Relaxed surfaces of BNi14Pd2 (I4/mmm)

Miller indices refer to the conventional cell with roughly a = 7.2 Å, c = 7.2 Å. A slab's termination, or an adsorbate's site, needn't be the most stable one. Unless it was free, the lattice is the bulk crystal's, which may come from another functional.

A (111) slab (5 B, 70 Ni and 10 Pd atoms, net moment 50.5 μB), relaxed in r2SCAN with the first 34 atoms held:
85
Lattice="10.1735 0 0 5.0774 8.8158 0 0 0 23.6939" pbc="T T F"
B 0.009 0.005 10.322
Ni 5.096 1.419 11.32
Ni 3.773 3.708 11.32
Ni 6.446 3.726 11.295
Ni 8.871 3.701 11.33
Ni 7.635 5.84 11.33
Ni 2.553 1.476 11.361
Ni 7.639 1.476 11.361
Ni 10.183 1.533 11.401
Pd 11.452 3.68 11.361
Ni 5.091 5.883 11.361
Ni 10.178 5.883 11.361
Ni 12.721 5.927 11.391
Ni 13.91 8.041 11.427
Ni 6.41 8.059 11.401
Pd 8.904 8.087 11.361
Ni 11.485 8.066 11.391
B 5.096 2.946 12.399
Ni 0.014 0.008 13.438
Ni 5.101 0.008 13.438
Pd 8.913 2.212 13.438
Ni 2.553 4.416 13.438
Ni 7.639 4.416 13.438
Ni 10.183 4.359 13.398
Pd 6.365 6.62 13.438
Ni 8.859 6.648 13.398
Ni 13.958 6.641 13.408
Ni 11.533 6.667 13.372
Ni 12.721 8.781 13.408
Ni 2.557 0.051 13.468
Ni 1.321 2.191 13.468
Ni 3.746 2.165 13.504
Ni 6.419 2.184 13.478
Ni 5.096 4.473 13.478
Pd 8.882 2.198 7.128
Pd 6.338 6.6 7.128
Ni 10.265 4.266 7.177
Ni 11.584 6.696 7.218
Ni 13.959 6.66 7.245
Ni 8.819 6.766 7.177
Ni 12.738 8.772 7.245
Ni 0.033 0.019 7.299
Ni 5.061 0.035 7.25
Ni 2.581 0.08 7.289
Ni 1.357 2.197 7.289
Ni 3.841 2.22 7.318
Ni 6.317 2.257 7.261
Ni 5.108 4.348 7.261
Ni 2.556 4.368 7.25
Ni 7.64 4.417 7.292
B 10.142 5.863 8.128
Ni 8.879 0.803 9.242
Ni 5.127 7.294 9.242
Pd 6.374 0.739 9.289
Ni 1.366 0.79 9.254
Ni 3.8 0.763 9.269
Ni 2.558 2.912 9.269
Ni 10.171 2.948 9.251
Ni 5.109 2.953 9.288
Ni 7.645 2.985 9.298
Ni 6.402 5.135 9.298
Ni 11.468 5.149 9.318
Pd 3.822 5.155 9.289
Ni 7.631 7.342 9.251
Ni 10.185 7.368 9.318
Ni 12.737 7.363 9.293
Ni 8.86 5.122 9.355
B 10.197 5.894 14.529
Ni 1.367 0.79 15.43
Ni 5.099 2.948 15.44
Ni 12.716 7.351 15.43
Ni 8.903 0.75 15.493
Ni 3.793 0.751 15.453
Ni 2.544 2.912 15.453
Ni 10.222 2.943 15.493
Ni 7.627 3.008 15.491
Ni 11.526 5.038 15.524
Ni 6.413 5.108 15.491
Ni 8.794 5.083 15.517
Ni 5.093 7.341 15.493
Ni 7.652 7.389 15.493
Ni 10.119 7.473 15.524
Pd 6.374 0.756 15.573
Pd 3.836 5.147 15.573
B 0.071 0.041 16.524

A (110) slab (3 B, 42 Ni and 6 Pd atoms, net moment 28 μB), relaxed in r2SCAN with the first 17 atoms held:
51
Lattice="6.2318 0 0 -2.0874 5.8719 0 0 0 28.3307" pbc="T T F"
Pd 3.116 0 12.231
Ni 1.036 1.468 12.231
Pd -1.044 2.936 12.231
Ni 3.108 4.404 12.231
Ni 5.152 0.762 13.455
Ni 3.082 2.223 13.541
Ni 1.063 3.648 13.541
Ni -1.007 5.109 13.455
B 0 0 14.777
Ni 3.116 0 14.777
Ni 1.102 1.561 14.777
Ni -1.044 2.936 14.777
Ni 3.042 4.31 14.777
Ni 3.082 2.223 16.013
Ni 1.063 3.648 16.013
Ni 5.152 0.762 16.099
Ni -1.007 5.109 16.099
Pd 3.116 0 7.115
Pd -1.044 2.936 7.115
Ni 1.026 1.453 7.354
Ni 3.119 4.419 7.354
Ni 3.17 2.161 8.349
Ni 0.975 3.711 8.349
Ni 5.203 0.726 8.456
Ni -1.059 5.146 8.456
B 2.072 2.936 9.646
Ni 3.116 0 9.657
Ni 0.964 1.365 9.723
Ni -1.044 2.936 9.657
Ni 3.181 4.507 9.723
Ni 5.219 0.715 10.943
Ni -1.075 5.157 10.943
Ni 3.14 2.182 11.006
Ni 1.005 3.69 11.006
Pd 3.116 0 17.335
Ni 1.034 1.465 17.297
Pd -1.044 2.936 17.335
Ni 3.11 4.406 17.297
Ni 5.219 0.715 18.603
Ni 3.116 2.199 18.554
Ni 1.028 3.673 18.554
Ni -1.074 5.157 18.603
Ni 0.988 1.4 19.836
Ni 3.156 4.472 19.836
Ni 3.116 0 19.919
Ni -1.044 2.936 19.919
B 2.072 2.936 20.009
Ni 5.23 0.707 20.929
Ni -1.086 5.165 20.929
Ni 3.3 2.07 21.104
Ni 0.845 3.802 21.104

A (100) slab (3 B, 42 Ni and 6 Pd atoms, net moment 29 μB), relaxed in r2SCAN with the first 17 atoms held:
51
Lattice="7.1871 0 0 0 7.2003 0 0 0 23.3502" pbc="T T F"
Ni 3.594 3.6 10.74
Ni 3.594 0 10.757
Ni 1.797 1.8 10.81
Ni 5.39 1.8 10.81
Ni 1.797 5.4 10.81
Ni 5.39 5.4 10.81
Ni 0 0 10.88
Ni 0 3.6 10.863
Pd 1.797 0 12.61
Pd 5.39 0 12.61
Ni 3.594 1.73 12.61
Ni 0 1.853 12.61
Ni 1.682 3.6 12.61
B 3.594 3.6 12.61
Ni 5.505 3.6 12.61
Ni 0 5.348 12.61
Ni 3.594 5.47 12.61
Ni 0 0 7.12
Ni 0 3.6 7.211
Ni 3.594 3.6 7.22
Ni 1.815 1.704 7.32
Ni 5.372 1.704 7.32
Ni 1.815 5.497 7.32
Ni 5.372 5.497 7.32
Ni 3.594 0 7.355
Pd 1.815 3.6 8.94
Pd 5.372 3.6 8.94
B 0 0 8.957
Ni 3.594 1.748 9.027
Ni 0 1.873 9.025
Ni 0 5.327 9.025
Ni 3.594 5.452 9.027
Ni 1.901 0 9.061
Ni 5.286 0 9.061
Ni 0 0 14.405
Ni 3.594 0 14.39
Ni 1.795 1.842 14.405
Ni 5.393 1.842 14.405
Ni 0 3.6 14.384
Ni 1.795 5.359 14.405
Ni 5.393 5.359 14.405
Ni 3.594 3.6 14.51
Ni 3.594 1.7 16.028
Ni 3.594 5.501 16.028
Ni 1.852 0 16.054
Ni 5.335 0 16.054
Ni 0 1.81 16.088
Ni 0 5.39 16.088
Pd 1.8 3.6 16.275
Pd 5.387 3.6 16.275
B 0 0 16.559

A (112) slab (4 B, 56 Ni and 8 Pd atoms, net moment 39.2 μB), relaxed in r2SCAN with the first 26 atoms held:
68
Lattice="6.2318 0 0 0 10.1828 0 0 0 25.4117" pbc="T T F"
Ni 0.994 1.236 10.925
Ni 1.065 3.769 10.875
Ni 1.065 6.414 10.875
Ni 0.994 8.947 10.925
Ni 3.101 0 11.637
Pd 3.101 2.546 11.637
Ni 3.101 5.091 11.637
B 6.217 5.091 11.637
Pd 3.101 7.637 11.637
Ni 5.207 1.236 12.35
Ni 5.207 8.947 12.35
Ni 5.136 3.769 12.4
Ni 5.136 6.414 12.4
Ni 0.955 0 13.012
Ni 1.021 2.546 13.105
Ni 1.021 7.637 13.105
Ni 1.087 5.091 13.199
Ni 3.137 1.322 13.811
Ni 3.137 8.861 13.811
Ni 3.067 3.856 13.861
Ni 3.067 6.327 13.861
B 2.057 0 14.573
Ni 5.173 0 14.573
Pd 5.173 2.546 14.573
Ni 5.173 5.091 14.573
Pd 5.173 7.637 14.573
Ni 2.149 0 7.093
Ni 3.312 2.444 7.451
Ni 3.207 5.091 7.465
Ni 3.312 7.739 7.451
B 3.763 0 7.945
Ni 5.241 1.24 8.137
Ni 5.171 3.815 8.066
Ni 5.171 6.368 8.066
Ni 5.241 8.942 8.137
Pd 1.071 2.554 8.561
Pd 1.071 7.629 8.561
Ni 1.031 5.091 8.755
Ni 0.92 0 8.928
Ni 3.13 3.825 9.44
Ni 3.13 6.358 9.44
Ni 3.103 1.206 9.458
Ni 3.103 8.977 9.458
Ni 5.113 5.091 10.108
Ni 5.214 2.539 10.198
Ni 5.214 7.644 10.198
Ni 5.148 0 10.276
Ni 0.987 1.333 15.348
Ni 1.057 3.857 15.298
Ni 1.057 6.326 15.298
Ni 0.987 8.85 15.348
Ni 3.086 2.544 16.025
Ni 3.142 5.091 15.981
Ni 3.086 7.638 16.025
Ni 3.214 0 16.082
Ni 5.178 1.213 16.809
Ni 5.224 3.796 16.764
Ni 5.224 6.386 16.764
Ni 5.178 8.969 16.809
Ni 1.045 0 17.447
Ni 1.011 5.091 17.438
Pd 0.983 2.527 17.587
Pd 0.983 7.656 17.587
B 4.47 5.091 17.892
Ni 3.114 1.247 18.038
Ni 3.068 3.811 18.046
Ni 3.068 6.372 18.046
Ni 3.114 8.936 18.038

A (001) slab (3 B, 42 Ni and 6 Pd atoms, net moment 28.6 μB), relaxed in r2SCAN with the first 17 atoms held:
51
Lattice="7.2003 0 0 0 7.2003 0 0 0 23.3784" pbc="T T F"
Ni 3.6 3.6 10.734
Pd 3.6 0 10.848
Ni 1.8 1.8 10.848
Ni 5.4 1.8 10.848
Pd 0 3.6 10.848
Ni 1.8 5.4 10.848
Ni 5.4 5.4 10.848
Ni 0 0 10.963
Ni 1.747 0 12.645
Ni 5.453 0 12.645
Ni 0 1.747 12.645
Ni 3.6 1.73 12.645
Ni 1.73 3.6 12.645
B 3.6 3.6 12.645
Ni 5.47 3.6 12.645
Ni 0 5.453 12.645
Ni 3.6 5.47 12.645
Ni 0 0 7.209
Pd 3.6 0 7.157
Pd 0 3.6 7.157
Ni 1.82 1.82 7.404
Ni 5.381 1.82 7.404
Ni 3.6 3.6 7.428
Ni 1.82 5.381 7.404
Ni 5.381 5.381 7.404
Ni 1.888 0 9.027
Ni 5.313 0 9.027
Ni 3.6 1.839 9.033
Ni 0 1.888 9.027
Ni 1.839 3.6 9.033
Ni 5.361 3.6 9.033
Ni 0 5.313 9.027
Ni 3.6 5.361 9.033
B 0 0 9.054
Ni 0 0 14.419
Ni 1.79 1.79 14.447
Ni 5.411 1.79 14.447
Ni 1.79 5.411 14.447
Ni 5.411 5.411 14.447
Pd 3.6 0 14.462
Pd 0 3.6 14.462
Ni 3.6 3.6 14.525
Ni 3.6 1.858 16.147
Ni 1.858 3.6 16.147
Ni 5.342 3.6 16.147
Ni 3.6 5.342 16.147
Ni 1.825 0 16.181
Ni 5.375 0 16.181
Ni 0 1.825 16.181
Ni 0 5.375 16.181
B 0 0 16.65

A (211) slab (4 B, 56 Ni and 8 Pd atoms, net moment 39.9 μB), relaxed in r2SCAN with the first 26 atoms held:
68
Lattice="6.2318 0 0 -0.0152 10.1734 0 0 0 25.4036" pbc="T T F"
Ni 1.08 3.774 10.842
Ni 1.102 6.448 10.823
Ni 1.063 8.873 10.849
Pd 1.044 1.28 10.87
Ni 3.124 0.009 11.605
Ni 3.15 2.553 11.648
B 0 5.096 11.605
Ni 3.116 5.096 11.605
Ni 3.082 7.639 11.562
Pd 5.188 8.912 12.34
Ni 5.169 1.319 12.361
Ni 5.13 3.744 12.386
Ni 5.152 6.418 12.368
Ni 1.007 0.011 13.017
Ni 1.044 2.554 13.074
Ni 1.08 5.098 13.131
Ni 1.036 7.641 13.074
Ni 3.19 1.364 13.762
Ni 3.15 3.789 13.787
Pd 3.116 6.37 13.809
Ni 3.152 8.864 13.78
B 2.087 0.012 14.544
Ni 5.203 0.012 14.544
Ni 5.169 2.556 14.501
Ni 5.196 5.099 14.544
Ni 5.222 7.643 14.587
Ni 2.16 0.551 6.991
Ni 3.312 2.555 7.338
Ni 3.153 5.036 7.336
Ni 3.089 8.182 7.387
Pd 5.183 6.448 7.849
B 3.673 10.094 7.887
Ni 5.306 3.762 8.016
Ni 5.263 1.263 8.079
Ni 5.276 8.966 8.078
Ni 1.07 2.502 8.538
Ni 1.032 5.123 8.666
Ni 1.08 7.655 8.699
Ni 0.98 10.104 8.77
Ni 3.138 1.218 9.373
Pd 3.099 3.821 9.428
Ni 3.083 6.462 9.358
Ni 3.092 8.934 9.525
Ni 5.157 5.157 10.055
Ni 5.206 7.635 10.129
Ni 5.158 0.023 10.172
Ni 5.203 2.565 10.156
Ni 0.955 1.32 15.284
Pd 1.046 3.839 15.271
Ni 1.011 6.397 15.287
Ni 0.937 8.832 15.28
Ni 3.156 2.53 15.947
Ni 3.186 5.088 15.988
Ni 3.128 7.663 16.005
Ni 3.186 10.152 16.051
Ni 5.225 3.774 16.748
Ni 5.256 6.442 16.737
Ni 5.227 8.87 16.695
Pd 5.212 1.246 16.915
Ni 1.028 7.628 17.392
Ni 1.085 10.143 17.391
Ni 1.033 2.572 17.453
Ni 0.953 5.133 17.47
B 4.461 5.101 17.82
Ni 2.944 1.353 18.027
Ni 3.012 3.797 17.984
Ni 3 6.326 18.019
Pd 3.133 8.886 18.217
